Relaxed crystal structures

Lu2OCl4 (P42/nnm), relaxed in r2SCAN:
{"group": "P4_2/nnm", "origin": 1, "cell": {"a": 10.542, "c": 5.807}, "sites": [["Lu", "8k", 0.1171, 0.6171, 0.25], ["O", "4c", 0, 0.5, 0], ["Cl", "8i", 0.2188, 0, 0], ["Cl", "8m", 0.3219, 0.3219, 0.9865]]}

Lu2SF4 (P4/mbm), relaxed in r2SCAN:
{"group": "P4/mbm", "cell": {"a": 7.479, "c": 4.235}, "sites": [["Lu", "4g", 0.1808, 0.6808, 0], ["S", "2a", 0, 0, 0], ["F", "4g", 0.3864, 0.8864, 0], ["F", "4h", 0.1606, 0.6606, 0.5]]}

Lu2OF4 (Pmma), relaxed in r2SCAN:
{"group": "Pmma", "cell": {"a": 7.775, "b": 4.265, "c": 6.735}, "sites": [["Lu", "2a", 0, 0, 0], ["Lu", "2e", 0.25, 0, 0.4326], ["O", "2e", 0.25, 0, 0.1261], ["F", "4i", 0.9474, 0, 0.3241], ["F", "2b", 0, 0.5, 0], ["F", "2f", 0.25, 0.5, 0.4695]]}

BaLu2O4 (Fd-3m), relaxed in LDA:
{"group": "Fd-3m", "origin": 2, "cell": {"a": 9.632}, "sites": [["Ba", "8a", 0.125, 0.125, 0.125], ["Lu", "16d", 0.5, 0.5, 0.5], ["O", "32e", 0.2713, 0.2713, 0.2713]]}
